Relaxed structures from a DFT study of an adlayer of CH on N-terminated ε-TaN(10-11)

They can include metastable forms and reference structures, such as a clean host or a free molecule. Learned potentials proposed many of the starting structures, and made any amorphous part.

A slab (CHN48Ta48), relaxed in rev-vdW-DF2 with the first 56 atoms held:
98
Lattice="10.7408 0 0 0 10.4199 0 0 0 25" pbc="T T F"
N 3.712 1.023 6
N 9.083 3.628 6
N 3.712 6.233 6
N 9.083 8.838 6
Ta 5.541 0 6.553
Ta 0.17 2.605 6.553
Ta 5.541 5.21 6.553
Ta 0.17 7.815 6.553
Ta 2.224 0 6.961
N 7.594 0.559 6.961
Ta 7.594 2.605 6.961
N 2.224 3.164 6.961
Ta 2.224 5.21 6.961
N 7.594 5.769 6.961
Ta 7.594 7.815 6.961
N 2.224 8.374 6.961
Ta 9.648 0 7.369
Ta 4.277 2.605 7.369
Ta 9.648 5.21 7.369
Ta 4.277 7.815 7.369
N 0.735 1.023 7.922
N 6.106 3.628 7.922
N 0.735 6.233 7.922
N 6.106 8.838 7.922
N 5.292 1.023 8.447
N 10.662 3.628 8.447
N 5.292 6.233 8.447
N 10.662 8.838 8.447
Ta 7.12 0 9
Ta 1.75 2.605 9
Ta 7.12 5.21 9
Ta 1.75 7.815 9
Ta 3.803 0 9.408
N 9.174 0.559 9.408
Ta 9.174 2.605 9.408
N 3.803 3.164 9.408
Ta 3.803 5.21 9.408
N 9.174 5.769 9.408
Ta 9.174 7.815 9.408
N 3.803 8.374 9.408
Ta 0.486 0 9.816
Ta 5.857 2.605 9.816
Ta 0.486 5.21 9.816
Ta 5.857 7.815 9.816
N 2.315 1.023 10.369
N 7.685 3.628 10.369
N 2.315 6.233 10.369
N 7.685 8.838 10.369
N 6.872 1.023 10.894
N 1.501 3.628 10.894
N 6.872 6.233 10.894
N 1.501 8.838 10.894
Ta 8.7 0 11.447
Ta 3.33 2.605 11.447
Ta 8.7 5.21 11.447
Ta 3.33 7.815 11.447
Ta 5.386 10.415 11.848
N 0.01 0.544 11.863
Ta 0.024 2.586 11.858
N 5.385 3.167 11.864
Ta 5.384 5.205 11.853
N 0.007 5.757 11.871
Ta 0.018 7.8 11.862
N 5.378 8.373 11.855
Ta 7.442 2.608 12.275
Ta 2.06 5.202 12.274
Ta 7.435 7.834 12.251
Ta 2.063 10.414 12.265
N 3.901 1.024 12.796
N 9.287 3.625 12.82
N 3.906 6.231 12.804
N 9.263 8.839 12.798
N 8.407 6.244 13.246
N 8.418 1 13.332
N 3.047 3.603 13.342
N 3.044 8.819 13.332
Ta 4.985 2.647 13.937
Ta 4.982 7.827 13.941
Ta 10.337 10.398 13.936
Ta 10.312 5.191 13.966
Ta 6.852 0.009 14.262
N 1.626 0.556 14.324
Ta 1.506 2.571 14.259
N 1.602 5.793 14.326
Ta 1.495 7.813 14.264
N 6.99 8.422 14.305
N 7.033 3.214 14.357
Ta 6.98 5.25 14.401
Ta 3.726 0.035 14.593
Ta 9.101 2.581 14.616
Ta 3.743 5.249 14.608
Ta 9.006 7.748 14.655
N 5.369 0.986 15.16
N 0.016 3.523 15.152
N 5.381 6.197 15.17
N 10.707 8.722 15.151
C 8.809 5.795 15.589
H 9.006 5.504 16.635

A slab (C4H4N48Ta48), relaxed in rev-vdW-DF2 with the first 56 atoms held:
104
Lattice="10.7408 0 0 0 10.4199 0 0 0 25" pbc="T T F"
N 3.712 1.023 6
N 9.083 3.628 6
N 3.712 6.233 6
N 9.083 8.838 6
Ta 5.541 0 6.553
Ta 0.17 2.605 6.553
Ta 5.541 5.21 6.553
Ta 0.17 7.815 6.553
Ta 2.224 0 6.961
N 7.594 0.559 6.961
Ta 7.594 2.605 6.961
N 2.224 3.164 6.961
Ta 2.224 5.21 6.961
N 7.594 5.769 6.961
Ta 7.594 7.815 6.961
N 2.224 8.374 6.961
Ta 9.648 0 7.369
Ta 4.277 2.605 7.369
Ta 9.648 5.21 7.369
Ta 4.277 7.815 7.369
N 0.735 1.023 7.922
N 6.106 3.628 7.922
N 0.735 6.233 7.922
N 6.106 8.838 7.922
N 5.292 1.023 8.447
N 10.662 3.628 8.447
N 5.292 6.233 8.447
N 10.662 8.838 8.447
Ta 7.12 0 9
Ta 1.75 2.605 9
Ta 7.12 5.21 9
Ta 1.75 7.815 9
Ta 3.803 0 9.408
N 9.174 0.559 9.408
Ta 9.174 2.605 9.408
N 3.803 3.164 9.408
Ta 3.803 5.21 9.408
N 9.174 5.769 9.408
Ta 9.174 7.815 9.408
N 3.803 8.374 9.408
Ta 0.486 0 9.816
Ta 5.857 2.605 9.816
Ta 0.486 5.21 9.816
Ta 5.857 7.815 9.816
N 2.315 1.023 10.369
N 7.685 3.628 10.369
N 2.315 6.233 10.369
N 7.685 8.838 10.369
N 6.872 1.023 10.894
N 1.501 3.628 10.894
N 6.872 6.233 10.894
N 1.501 8.838 10.894
Ta 8.7 0 11.447
Ta 3.33 2.605 11.447
Ta 8.7 5.21 11.447
Ta 3.33 7.815 11.447
N 0.012 0.558 11.879
Ta 0.013 2.6 11.865
N 5.382 3.163 11.879
Ta 5.384 5.205 11.865
N 0.012 5.768 11.879
Ta 0.013 7.81 11.865
N 5.382 8.373 11.88
Ta 5.384 10.415 11.865
Ta 2.06 0.014 12.262
Ta 7.43 2.619 12.262
Ta 2.06 5.224 12.262
Ta 7.43 7.829 12.262
N 3.907 1.027 12.825
N 9.277 3.632 12.825
N 3.907 6.237 12.825
N 9.278 8.842 12.825
N 8.411 1.03 13.246
N 3.04 3.635 13.246
N 8.411 6.24 13.246
N 3.04 8.845 13.246
Ta 4.94 2.547 13.971
Ta 10.311 5.152 13.971
Ta 4.94 7.757 13.972
Ta 10.31 10.362 13.972
N 1.616 0.583 14.336
N 6.987 3.189 14.335
N 1.617 5.793 14.335
N 6.987 8.399 14.335
Ta 6.962 0.02 14.369
Ta 1.592 2.625 14.369
Ta 6.962 5.23 14.369
Ta 1.592 7.835 14.369
Ta 9.011 2.49 14.677
Ta 3.641 5.093 14.678
Ta 9.012 7.698 14.678
Ta 3.641 10.304 14.677
N 5.341 0.862 15.168
N 10.711 3.467 15.168
N 5.341 6.072 15.168
N 10.712 8.677 15.169
C 8.795 0.544 15.581
C 3.423 3.149 15.581
C 8.791 5.754 15.582
C 3.424 8.359 15.581
H 8.98 0.222 16.619
H 3.608 2.826 16.62
H 8.977 5.431 16.621
H 3.611 8.036 16.619

A slab (C4H4N48Ta48), relaxed in rev-vdW-DF2 with the first 56 atoms held:
104
Lattice="10.7408 0 0 0 10.4199 0 0 0 25" pbc="T T F"
N 3.712 1.023 6
N 9.083 3.628 6
N 3.712 6.233 6
N 9.083 8.838 6
Ta 5.541 0 6.553
Ta 0.17 2.605 6.553
Ta 5.541 5.21 6.553
Ta 0.17 7.815 6.553
Ta 2.224 0 6.961
N 7.594 0.559 6.961
Ta 7.594 2.605 6.961
N 2.224 3.164 6.961
Ta 2.224 5.21 6.961
N 7.594 5.769 6.961
Ta 7.594 7.815 6.961
N 2.224 8.374 6.961
Ta 9.648 0 7.369
Ta 4.277 2.605 7.369
Ta 9.648 5.21 7.369
Ta 4.277 7.815 7.369
N 0.735 1.023 7.922
N 6.106 3.628 7.922
N 0.735 6.233 7.922
N 6.106 8.838 7.922
N 5.292 1.023 8.447
N 10.662 3.628 8.447
N 5.292 6.233 8.447
N 10.662 8.838 8.447
Ta 7.12 0 9
Ta 1.75 2.605 9
Ta 7.12 5.21 9
Ta 1.75 7.815 9
Ta 3.803 0 9.408
N 9.174 0.559 9.408
Ta 9.174 2.605 9.408
N 3.803 3.164 9.408
Ta 3.803 5.21 9.408
N 9.174 5.769 9.408
Ta 9.174 7.815 9.408
N 3.803 8.374 9.408
Ta 0.486 0 9.816
Ta 5.857 2.605 9.816
Ta 0.486 5.21 9.816
Ta 5.857 7.815 9.816
N 2.315 1.023 10.369
N 7.685 3.628 10.369
N 2.315 6.233 10.369
N 7.685 8.838 10.369
N 6.872 1.023 10.894
N 1.501 3.628 10.894
N 6.872 6.233 10.894
N 1.501 8.838 10.894
Ta 8.7 0 11.447
Ta 3.33 2.605 11.447
Ta 8.7 5.21 11.447
Ta 3.33 7.815 11.447
N 5.383 8.377 11.848
N 0.018 0.554 11.883
Ta 0.013 2.594 11.861
N 5.384 3.177 11.878
Ta 5.375 5.218 11.873
N 0.007 5.762 11.871
Ta 0.022 7.81 11.875
Ta 5.384 10.417 11.857
Ta 2.065 -0.001 12.282
Ta 7.432 2.624 12.258
Ta 2.058 5.217 12.256
Ta 7.44 7.836 12.255
N 3.917 1.03 12.828
N 9.278 3.629 12.811
N 3.902 6.237 12.837
N 9.276 8.854 12.82
N 8.418 1.04 13.247
N 3.021 3.607 13.227
N 8.401 6.233 13.257
N 3.043 8.809 13.364
Ta 5.006 7.855 13.929
Ta 4.94 2.62 13.967
Ta 10.293 5.138 13.963
Ta 10.301 10.364 13.973
N 1.619 0.576 14.342
N 6.993 3.245 14.326
N 1.561 5.785 14.291
Ta 1.483 7.797 14.263
N 7.021 8.419 14.334
Ta 6.986 0.039 14.376
Ta 1.596 2.618 14.371
Ta 6.949 5.278 14.411
Ta 3.766 0.003 14.613
Ta 9.003 2.513 14.67
Ta 3.618 5.153 14.691
Ta 8.993 7.696 14.673
N 5.403 0.946 15.171
N 10.71 3.475 15.162
N 10.703 8.665 15.164
N 5.375 6.198 15.324
C 8.818 0.581 15.591
C 3.407 3.184 15.577
C 8.772 5.763 15.602
C 4.199 6.827 15.855
H 9.012 0.284 16.636
H 3.566 2.912 16.636
H 8.96 5.44 16.64
H 4.234 7.33 16.825

A slab (C5H5N48Ta48), relaxed in rev-vdW-DF2 with the first 56 atoms held:
106
Lattice="10.7408 0 0 0 10.4199 0 0 0 25" pbc="T T F"
N 3.712 1.023 6
N 9.083 3.628 6
N 3.712 6.233 6
N 9.083 8.838 6
Ta 5.541 0 6.553
Ta 0.17 2.605 6.553
Ta 5.541 5.21 6.553
Ta 0.17 7.815 6.553
Ta 2.224 0 6.961
N 7.594 0.559 6.961
Ta 7.594 2.605 6.961
N 2.224 3.164 6.961
Ta 2.224 5.21 6.961
N 7.594 5.769 6.961
Ta 7.594 7.815 6.961
N 2.224 8.374 6.961
Ta 9.648 0 7.369
Ta 4.277 2.605 7.369
Ta 9.648 5.21 7.369
Ta 4.277 7.815 7.369
N 0.735 1.023 7.922
N 6.106 3.628 7.922
N 0.735 6.233 7.922
N 6.106 8.838 7.922
N 5.292 1.023 8.447
N 10.662 3.628 8.447
N 5.292 6.233 8.447
N 10.662 8.838 8.447
Ta 7.12 0 9
Ta 1.75 2.605 9
Ta 7.12 5.21 9
Ta 1.75 7.815 9
Ta 3.803 0 9.408
N 9.174 0.559 9.408
Ta 9.174 2.605 9.408
N 3.803 3.164 9.408
Ta 3.803 5.21 9.408
N 9.174 5.769 9.408
Ta 9.174 7.815 9.408
N 3.803 8.374 9.408
Ta 0.486 0 9.816
Ta 5.857 2.605 9.816
Ta 0.486 5.21 9.816
Ta 5.857 7.815 9.816
N 2.315 1.023 10.369
N 7.685 3.628 10.369
N 2.315 6.233 10.369
N 7.685 8.838 10.369
N 6.872 1.023 10.894
N 1.501 3.628 10.894
N 6.872 6.233 10.894
N 1.501 8.838 10.894
Ta 8.7 0 11.447
Ta 3.33 2.605 11.447
Ta 8.7 5.21 11.447
Ta 3.33 7.815 11.447
N 0.018 0.559 11.883
Ta 0.014 2.598 11.866
N 5.382 3.166 11.871
Ta 5.382 5.207 11.86
N 0.009 5.764 11.873
Ta 0.015 7.807 11.857
N 5.382 8.37 11.874
Ta 5.375 10.416 11.88
Ta 2.069 0.015 12.27
Ta 7.429 2.614 12.263
Ta 2.054 5.225 12.258
Ta 7.439 7.831 12.25
N 3.904 1.041 12.84
N 9.276 3.628 12.823
N 3.91 6.235 12.826
N 9.284 8.84 12.818
N 3.035 3.646 13.246
N 8.414 6.242 13.237
N 8.407 1.016 13.255
N 3.049 8.841 13.253
Ta 4.916 2.592 13.978
Ta 10.309 5.143 13.969
Ta 4.951 7.761 13.992
Ta 10.298 10.364 13.98
N 1.619 0.566 14.349
N 6.987 3.223 14.312
N 1.593 5.787 14.323
Ta 1.565 7.834 14.35
N 7.005 8.359 14.297
Ta 1.591 2.612 14.369
Ta 6.963 5.251 14.37
Ta 6.921 10.416 14.378
Ta 8.998 2.486 14.675
Ta 3.618 5.13 14.685
Ta 9.007 7.696 14.67
Ta 3.692 10.247 14.732
N 10.706 3.454 15.163
N 5.338 6.083 15.172
N 10.693 8.684 15.17
N 5.349 1.116 15.26
C 3.353 8.196 15.543
C 8.78 0.54 15.585
C 3.406 3.187 15.583
C 8.803 5.738 15.568
C 5.338 0.002 16.093
H 8.974 0.245 16.632
H 3.588 2.907 16.636
H 8.995 5.42 16.607
H 3.552 7.855 16.573
H 5.568 0.085 17.163

A slab (C5H5N48Ta48), relaxed in rev-vdW-DF2 with the first 56 atoms held:
106
Lattice="10.7408 0 0 0 10.4199 0 0 0 25" pbc="T T F"
N 3.712 1.023 6
N 9.083 3.628 6
N 3.712 6.233 6
N 9.083 8.838 6
Ta 5.541 0 6.553
Ta 0.17 2.605 6.553
Ta 5.541 5.21 6.553
Ta 0.17 7.815 6.553
Ta 2.224 0 6.961
N 7.594 0.559 6.961
Ta 7.594 2.605 6.961
N 2.224 3.164 6.961
Ta 2.224 5.21 6.961
N 7.594 5.769 6.961
Ta 7.594 7.815 6.961
N 2.224 8.374 6.961
Ta 9.648 0 7.369
Ta 4.277 2.605 7.369
Ta 9.648 5.21 7.369
Ta 4.277 7.815 7.369
N 0.735 1.023 7.922
N 6.106 3.628 7.922
N 0.735 6.233 7.922
N 6.106 8.838 7.922
N 5.292 1.023 8.447
N 10.662 3.628 8.447
N 5.292 6.233 8.447
N 10.662 8.838 8.447
Ta 7.12 0 9
Ta 1.75 2.605 9
Ta 7.12 5.21 9
Ta 1.75 7.815 9
Ta 3.803 0 9.408
N 9.174 0.559 9.408
Ta 9.174 2.605 9.408
N 3.803 3.164 9.408
Ta 3.803 5.21 9.408
N 9.174 5.769 9.408
Ta 9.174 7.815 9.408
N 3.803 8.374 9.408
Ta 0.486 0 9.816
Ta 5.857 2.605 9.816
Ta 0.486 5.21 9.816
Ta 5.857 7.815 9.816
N 2.315 1.023 10.369
N 7.685 3.628 10.369
N 2.315 6.233 10.369
N 7.685 8.838 10.369
N 6.872 1.023 10.894
N 1.501 3.628 10.894
N 6.872 6.233 10.894
N 1.501 8.838 10.894
Ta 8.7 0 11.447
Ta 3.33 2.605 11.447
Ta 8.7 5.21 11.447
Ta 3.33 7.815 11.447
N 0.015 0.558 11.89
Ta 0.018 2.604 11.869
N 5.383 3.159 11.874
Ta 5.386 5.2 11.861
N 0.011 5.766 11.87
Ta 0.012 7.806 11.857
N 5.386 8.381 11.872
Ta 5.385 10.417 11.861
Ta 7.429 2.617 12.26
Ta 2.064 5.223 12.263
Ta 7.431 7.826 12.258
Ta 2.061 10.418 12.264
N 9.283 3.624 12.827
N 3.921 6.246 12.809
N 9.264 8.823 12.812
N 3.899 1.015 12.854
N 8.395 1.031 13.244
N 8.411 6.233 13.241
N 3.057 8.849 13.247
N 3.045 3.639 13.267
Ta 4.947 2.571 13.983
Ta 10.327 5.156 13.956
Ta 4.968 7.755 13.969
Ta 10.235 10.331 13.957
N 1.5 0.543 14.318
N 6.989 3.189 14.336
N 1.602 5.799 14.326
N 7.005 8.391 14.328
Ta 6.946 0.021 14.361
Ta 6.965 5.229 14.366
Ta 1.585 7.827 14.351
Ta 1.65 2.618 14.488
Ta 9.014 2.504 14.677
Ta 3.647 5.144 14.682
Ta 9.012 7.669 14.678
Ta 3.634 10.316 14.729
N 5.343 0.878 15.166
N 10.726 3.468 15.167
N 5.365 6.096 15.166
N 10.696 8.672 15.16
C 3.426 8.25 15.53
C 8.796 0.547 15.568
C 3.614 3.27 15.601
C 8.791 5.724 15.577
C 1.994 0.788 15.709
H 1.296 0.48 16.499
H 8.98 0.227 16.609
H 3.869 2.862 16.59
H 8.977 5.401 16.616
H 3.565 7.958 16.586

A slab (C5H5N48Ta48), relaxed in rev-vdW-DF2 with the first 56 atoms held:
106
Lattice="10.7408 0 0 0 10.4199 0 0 0 25" pbc="T T F"
N 3.712 1.023 6
N 9.083 3.628 6
N 3.712 6.233 6
N 9.083 8.838 6
Ta 5.541 0 6.553
Ta 0.17 2.605 6.553
Ta 5.541 5.21 6.553
Ta 0.17 7.815 6.553
Ta 2.224 0 6.961
N 7.594 0.559 6.961
Ta 7.594 2.605 6.961
N 2.224 3.164 6.961
Ta 2.224 5.21 6.961
N 7.594 5.769 6.961
Ta 7.594 7.815 6.961
N 2.224 8.374 6.961
Ta 9.648 0 7.369
Ta 4.277 2.605 7.369
Ta 9.648 5.21 7.369
Ta 4.277 7.815 7.369
N 0.735 1.023 7.922
N 6.106 3.628 7.922
N 0.735 6.233 7.922
N 6.106 8.838 7.922
N 5.292 1.023 8.447
N 10.662 3.628 8.447
N 5.292 6.233 8.447
N 10.662 8.838 8.447
Ta 7.12 0 9
Ta 1.75 2.605 9
Ta 7.12 5.21 9
Ta 1.75 7.815 9
Ta 3.803 0 9.408
N 9.174 0.559 9.408
Ta 9.174 2.605 9.408
N 3.803 3.164 9.408
Ta 3.803 5.21 9.408
N 9.174 5.769 9.408
Ta 9.174 7.815 9.408
N 3.803 8.374 9.408
Ta 0.486 0 9.816
Ta 5.857 2.605 9.816
Ta 0.486 5.21 9.816
Ta 5.857 7.815 9.816
N 2.315 1.023 10.369
N 7.685 3.628 10.369
N 2.315 6.233 10.369
N 7.685 8.838 10.369
N 6.872 1.023 10.894
N 1.501 3.628 10.894
N 6.872 6.233 10.894
N 1.501 8.838 10.894
Ta 8.7 0 11.447
Ta 3.33 2.605 11.447
Ta 8.7 5.21 11.447
Ta 3.33 7.815 11.447
N 0.009 0.554 11.873
Ta 0.015 2.597 11.857
N 5.382 3.16 11.874
Ta 5.375 5.206 11.88
N 0.018 5.769 11.883
Ta 0.014 7.807 11.866
N 5.382 8.376 11.871
Ta 5.382 10.417 11.86
Ta 2.054 0.015 12.258
Ta 7.439 2.621 12.25
Ta 2.069 5.225 12.27
Ta 7.429 7.824 12.263
N 3.91 1.025 12.826
N 9.284 3.63 12.818
N 3.904 6.251 12.84
N 9.276 8.838 12.823
N 8.414 1.032 13.237
N 3.035 8.856 13.246
N 3.049 3.631 13.253
N 8.407 6.226 13.255
Ta 4.951 2.551 13.993
Ta 10.298 5.154 13.98
Ta 4.916 7.802 13.978
Ta 10.309 10.353 13.969
N 1.593 0.577 14.323
Ta 1.565 2.624 14.35
N 7.006 3.149 14.297
N 1.619 5.776 14.349
N 6.988 8.433 14.312
Ta 6.963 0.041 14.37
Ta 6.922 5.206 14.377
Ta 1.591 7.822 14.369
Ta 9.007 2.485 14.67
Ta 3.692 5.037 14.732
Ta 8.999 7.696 14.675
Ta 3.617 10.34 14.685
N 5.337 0.873 15.172
N 10.693 3.474 15.17
N 10.706 8.664 15.163
N 5.351 6.326 15.259
C 3.353 2.986 15.543
C 8.803 0.528 15.568
C 8.781 5.75 15.585
C 3.406 8.397 15.583
C 5.338 5.211 16.092
H 8.995 0.21 16.607
H 3.551 2.646 16.573
H 8.974 5.456 16.632
H 3.59 8.116 16.635
H 5.571 5.293 17.162

A slab (C5H5N48Ta48), relaxed in rev-vdW-DF2 with the first 56 atoms held:
106
Lattice="10.7408 0 0 0 10.4199 0 0 0 25" pbc="T T F"
N 3.712 1.023 6
N 9.083 3.628 6
N 3.712 6.233 6
N 9.083 8.838 6
Ta 5.541 0 6.553
Ta 0.17 2.605 6.553
Ta 5.541 5.21 6.553
Ta 0.17 7.815 6.553
Ta 2.224 0 6.961
N 7.594 0.559 6.961
Ta 7.594 2.605 6.961
N 2.224 3.164 6.961
Ta 2.224 5.21 6.961
N 7.594 5.769 6.961
Ta 7.594 7.815 6.961
N 2.224 8.374 6.961
Ta 9.648 0 7.369
Ta 4.277 2.605 7.369
Ta 9.648 5.21 7.369
Ta 4.277 7.815 7.369
N 0.735 1.023 7.922
N 6.106 3.628 7.922
N 0.735 6.233 7.922
N 6.106 8.838 7.922
N 5.292 1.023 8.447
N 10.662 3.628 8.447
N 5.292 6.233 8.447
N 10.662 8.838 8.447
Ta 7.12 0 9
Ta 1.75 2.605 9
Ta 7.12 5.21 9
Ta 1.75 7.815 9
Ta 3.803 0 9.408
N 9.174 0.559 9.408
Ta 9.174 2.605 9.408
N 3.803 3.164 9.408
Ta 3.803 5.21 9.408
N 9.174 5.769 9.408
Ta 9.174 7.815 9.408
N 3.803 8.374 9.408
Ta 0.486 0 9.816
Ta 5.857 2.605 9.816
Ta 0.486 5.21 9.816
Ta 5.857 7.815 9.816
N 2.315 1.023 10.369
N 7.685 3.628 10.369
N 2.315 6.233 10.369
N 7.685 8.838 10.369
N 6.872 1.023 10.894
N 1.501 3.628 10.894
N 6.872 6.233 10.894
N 1.501 8.838 10.894
Ta 8.7 0 11.447
Ta 3.33 2.605 11.447
Ta 8.7 5.21 11.447
Ta 3.33 7.815 11.447
Ta 5.383 -0.001 11.866
N 0.007 0.558 11.885
Ta 0.007 2.605 11.866
N 5.388 3.165 11.877
Ta 5.382 5.205 11.856
N 0.016 5.771 11.878
Ta 0.012 7.807 11.867
N 5.383 8.38 11.873
Ta 2.057 0.027 12.27
Ta 7.438 2.615 12.272
Ta 2.064 5.225 12.26
Ta 7.435 7.825 12.254
N 3.909 1.029 12.826
N 9.275 3.658 12.801
N 3.912 6.241 12.816
N 9.292 8.841 12.829
N 3.045 3.641 13.242
N 8.396 6.215 13.225
N 3.041 8.847 13.245
N 8.421 1.002 13.29
Ta 4.941 2.547 13.977
Ta 10.294 5.161 13.975
Ta 4.949 7.76 13.962
Ta 10.308 10.413 13.956
N 1.636 0.609 14.349
N 6.967 3.197 14.301
N 1.633 5.813 14.326
N 6.973 8.415 14.314
Ta 6.953 0.033 14.402
Ta 1.598 2.644 14.377
Ta 6.968 5.221 14.356
Ta 1.629 7.836 14.371
Ta 9.05 2.472 14.712
Ta 3.65 5.107 14.673
Ta 8.985 7.737 14.666
Ta 3.64 10.311 14.675
N 5.319 0.873 15.191
N 0.001 3.504 15.165
N 5.349 6.08 15.158
N 0.108 8.742 15.347
C 3.446 3.174 15.579
C 8.802 5.737 15.562
C 3.43 8.339 15.573
C 8.44 0.944 15.886
C 9.758 8.974 16.148
H 3.635 2.857 16.619
H 8.942 5.423 16.61
H 3.623 8.018 16.612
H 8.34 0.524 16.894
H 9.894 9.529 17.084

A slab (C6H6N48Ta48), relaxed in rev-vdW-DF2 with the first 56 atoms held:
108
Lattice="10.7408 0 0 0 10.4199 0 0 0 25" pbc="T T F"
N 3.712 1.023 6
N 9.083 3.628 6
N 3.712 6.233 6
N 9.083 8.838 6
Ta 5.541 0 6.553
Ta 0.17 2.605 6.553
Ta 5.541 5.21 6.553
Ta 0.17 7.815 6.553
Ta 2.224 0 6.961
N 7.594 0.559 6.961
Ta 7.594 2.605 6.961
N 2.224 3.164 6.961
Ta 2.224 5.21 6.961
N 7.594 5.769 6.961
Ta 7.594 7.815 6.961
N 2.224 8.374 6.961
Ta 9.648 0 7.369
Ta 4.277 2.605 7.369
Ta 9.648 5.21 7.369
Ta 4.277 7.815 7.369
N 0.735 1.023 7.922
N 6.106 3.628 7.922
N 0.735 6.233 7.922
N 6.106 8.838 7.922
N 5.292 1.023 8.447
N 10.662 3.628 8.447
N 5.292 6.233 8.447
N 10.662 8.838 8.447
Ta 7.12 0 9
Ta 1.75 2.605 9
Ta 7.12 5.21 9
Ta 1.75 7.815 9
Ta 3.803 0 9.408
N 9.174 0.559 9.408
Ta 9.174 2.605 9.408
N 3.803 3.164 9.408
Ta 3.803 5.21 9.408
N 9.174 5.769 9.408
Ta 9.174 7.815 9.408
N 3.803 8.374 9.408
Ta 0.486 0 9.816
Ta 5.857 2.605 9.816
Ta 0.486 5.21 9.816
Ta 5.857 7.815 9.816
N 2.315 1.023 10.369
N 7.685 3.628 10.369
N 2.315 6.233 10.369
N 7.685 8.838 10.369
N 6.872 1.023 10.894
N 1.501 3.628 10.894
N 6.872 6.233 10.894
N 1.501 8.838 10.894
Ta 8.7 0 11.447
Ta 3.33 2.605 11.447
Ta 8.7 5.21 11.447
Ta 3.33 7.815 11.447
Ta 0.014 7.804 11.849
Ta 5.37 0 11.889
N 0.018 0.56 11.891
Ta 0.014 2.602 11.866
N 5.383 3.16 11.871
Ta 5.386 5.199 11.855
N 0.009 5.763 11.863
N 5.387 8.377 11.863
Ta 7.443 7.826 12.242
Ta 2.067 0.004 12.281
Ta 7.427 2.611 12.264
Ta 2.061 5.225 12.258
N 9.28 3.623 12.822
N 3.924 6.244 12.799
N 9.27 8.818 12.798
N 3.891 1.037 12.888
N 8.404 1.024 13.249
N 8.419 6.233 13.231
N 3.046 3.651 13.266
N 3.066 8.847 13.261
Ta 4.915 2.608 14.007
Ta 10.321 5.147 13.953
Ta 4.989 7.749 13.966
Ta 10.21 10.329 13.969
N 1.449 0.537 14.314
N 6.987 3.222 14.312
N 1.578 5.795 14.311
Ta 1.559 7.82 14.336
N 7.025 8.35 14.282
Ta 6.971 5.245 14.363
Ta 6.92 10.415 14.351
Ta 1.659 2.616 14.469
Ta 9.005 2.503 14.677
Ta 3.624 5.195 14.695
Ta 9.003 7.666 14.67
Ta 3.726 10.218 14.804
N 10.733 3.456 15.155
N 5.376 6.109 15.161
N 10.68 8.671 15.164
N 5.353 1.109 15.263
C 3.368 8.107 15.514
C 8.787 0.559 15.585
C 2.063 0.79 15.64
C 3.582 3.351 15.626
C 8.803 5.717 15.57
C 5.452 10.397 16.079
H 1.413 0.589 16.504
H 8.975 0.266 16.632
H 3.816 2.982 16.636
H 8.988 5.393 16.608
H 3.551 7.773 16.551
H 5.658 0.063 17.154

A slab (C6H6N48Ta48), relaxed in rev-vdW-DF2 with the first 56 atoms held:
108
Lattice="10.7408 0 0 0 10.4199 0 0 0 25" pbc="T T F"
N 3.712 1.023 6
N 9.083 3.628 6
N 3.712 6.233 6
N 9.083 8.838 6
Ta 5.541 0 6.553
Ta 0.17 2.605 6.553
Ta 5.541 5.21 6.553
Ta 0.17 7.815 6.553
Ta 2.224 0 6.961
N 7.594 0.559 6.961
Ta 7.594 2.605 6.961
N 2.224 3.164 6.961
Ta 2.224 5.21 6.961
N 7.594 5.769 6.961
Ta 7.594 7.815 6.961
N 2.224 8.374 6.961
Ta 9.648 0 7.369
Ta 4.277 2.605 7.369
Ta 9.648 5.21 7.369
Ta 4.277 7.815 7.369
N 0.735 1.023 7.922
N 6.106 3.628 7.922
N 0.735 6.233 7.922
N 6.106 8.838 7.922
N 5.292 1.023 8.447
N 10.662 3.628 8.447
N 5.292 6.233 8.447
N 10.662 8.838 8.447
Ta 7.12 0 9
Ta 1.75 2.605 9
Ta 7.12 5.21 9
Ta 1.75 7.815 9
Ta 3.803 0 9.408
N 9.174 0.559 9.408
Ta 9.174 2.605 9.408
N 3.803 3.164 9.408
Ta 3.803 5.21 9.408
N 9.174 5.769 9.408
Ta 9.174 7.815 9.408
N 3.803 8.374 9.408
Ta 0.486 0 9.816
Ta 5.857 2.605 9.816
Ta 0.486 5.21 9.816
Ta 5.857 7.815 9.816
N 2.315 1.023 10.369
N 7.685 3.628 10.369
N 2.315 6.233 10.369
N 7.685 8.838 10.369
N 6.872 1.023 10.894
N 1.501 3.628 10.894
N 6.872 6.233 10.894
N 1.501 8.838 10.894
Ta 8.7 0 11.447
Ta 3.33 2.605 11.447
Ta 8.7 5.21 11.447
Ta 3.33 7.815 11.447
Ta 0.014 7.804 11.849
Ta 5.37 0.001 11.889
N 0.018 0.56 11.891
Ta 0.014 2.602 11.865
N 5.382 3.16 11.871
Ta 5.386 5.199 11.855
N 0.009 5.763 11.863
N 5.387 8.377 11.863
Ta 7.443 7.826 12.242
Ta 2.067 0.004 12.281
Ta 7.427 2.611 12.264
Ta 2.062 5.226 12.258
N 9.28 3.623 12.822
N 3.924 6.245 12.799
N 9.27 8.819 12.798
N 3.89 1.037 12.888
N 8.404 1.024 13.249
N 8.419 6.233 13.231
N 3.047 3.652 13.266
N 3.065 8.847 13.26
Ta 4.915 2.608 14.007
Ta 10.321 5.148 13.953
Ta 4.991 7.75 13.966
Ta 10.21 10.329 13.969
N 1.449 0.537 14.314
N 6.987 3.222 14.312
N 1.579 5.794 14.311
Ta 1.559 7.82 14.337
N 7.025 8.351 14.282
Ta 6.972 5.244 14.364
Ta 6.92 10.416 14.351
Ta 1.659 2.616 14.467
Ta 9.005 2.504 14.677
Ta 3.624 5.196 14.695
Ta 9.003 7.666 14.67
Ta 3.727 10.217 14.803
N 10.733 3.457 15.154
N 5.377 6.11 15.161
N 10.68 8.671 15.165
N 5.354 1.108 15.263
C 3.368 8.107 15.515
C 8.788 0.559 15.584
C 2.066 0.792 15.638
C 3.581 3.352 15.626
C 8.803 5.717 15.57
C 5.45 10.396 16.078
H 1.421 0.592 16.505
H 8.978 0.266 16.631
H 3.814 2.984 16.637
H 8.989 5.392 16.607
H 3.552 7.772 16.551
H 5.657 0.059 17.153
